Relaxed point defects in HfGeO4 (I41/amd)

Each is one defect in a periodic cell, named by the atoms that it adds and removes. Nearby atoms may have rearranged, and its site needn't be the most stable one. Unless it was free, the lattice is the bulk crystal's, which may come from another functional.

One O vacancy (Ge16Hf16O63), relaxed in HSE06:
95
Lattice="6.6779 -6.6779 6.2463 6.6779 6.6779 6.2463 -6.6779 6.6779 6.2463" pbc="T T T"
Ge 0 1.304 2.207
O -1.232 1.657 3.52
O 1.232 1.657 3.52
Hf 3.292 1.669 3.899
O 3.34 -2.926 4.266
O 3.329 -0.431 4.261
O -3.343 3.763 4.264
O 3.343 3.763 4.264
O 0 3.769 5.121
Hf 0 1.671 5.368
Ge 3.334 -1.675 5.477
Ge -3.349 5.011 5.474
Ge 3.349 5.011 5.474
O 2.083 1.673 5.809
O 4.588 1.673 5.824
O 2.087 -1.669 6.696
O 4.59 -1.693 6.677
O -4.603 5.031 6.688
O -2.099 5.013 6.68
O 2.099 5.013 6.68
O 4.603 5.031 6.688
Ge 3.332 1.67 7.022
Hf 0 5.012 7.013
Hf 6.678 -1.753 7.053
Hf 6.678 4.919 7.077
O 6.678 -3.887 7.34
O 0 0.426 7.367
O 6.678 0.381 7.381
O 0 2.945 7.372
O 6.678 2.886 7.384
O 0 7.112 7.376
O 3.339 0.422 8.237
O 3.338 2.922 8.234
O -3.363 7.096 8.234
O 3.363 7.096 8.234
Hf 3.335 -1.671 8.601
Ge 6.678 1.617 8.594
Ge 0 1.685 8.555
Hf -3.331 5.01 8.596
Hf 3.331 5.01 8.596
Ge 0 8.355 8.602
O 5.428 -1.69 8.936
O 7.928 -1.69 8.936
O -1.251 5.031 8.936
O 1.251 5.031 8.936
O 5.435 4.971 8.943
O 7.92 4.971 8.943
O -1.244 1.685 9.782
O 1.244 1.685 9.782
O 5.428 1.662 9.8
O 7.928 1.662 9.8
O -1.255 8.338 9.805
O 1.255 8.338 9.805
Ge 6.678 -1.686 10.144
Hf 3.344 1.665 10.147
Hf 10.012 1.665 10.147
Ge 0 5.059 10.136
Hf 3.386 8.347 10.146
Ge 6.678 4.984 10.167
O 3.346 -0.418 10.509
O 10.01 -0.418 10.509
O 3.338 3.752 10.512
O 3.349 6.247 10.507
O 6.678 -0.422 11.348
O 0 3.791 11.328
O 6.678 3.743 11.377
O 6.678 6.238 11.361
O 0 6.265 11.37
O 0 10.465 11.39
Hf 0 1.762 11.645
Hf 6.678 1.665 11.729
Ge 3.344 5.003 11.723
Hf 0 8.332 11.701
O 2.071 1.639 12.065
O 11.284 1.639 12.065
O 4.578 1.674 12.068
O 8.778 1.674 12.068
O 2.09 8.35 12.07
O 4.595 8.35 12.055
O 2.088 4.985 12.924
O 4.591 5.009 12.943
Ge 3.324 1.674 13.276
Ge 10.031 1.674 13.276
Hf 6.678 5.025 13.304
Ge 3.346 8.348 13.268
O 6.678 2.936 13.651
O 3.354 2.923 14.484
O 10.001 2.923 14.484
O 3.339 7.1 14.483
O 3.34 9.599 14.48
Hf 3.343 5.006 14.847
O 5.434 5.067 15.243
O 7.922 5.067 15.243
Ge 6.678 5.081 16.467
O 6.678 6.301 17.756
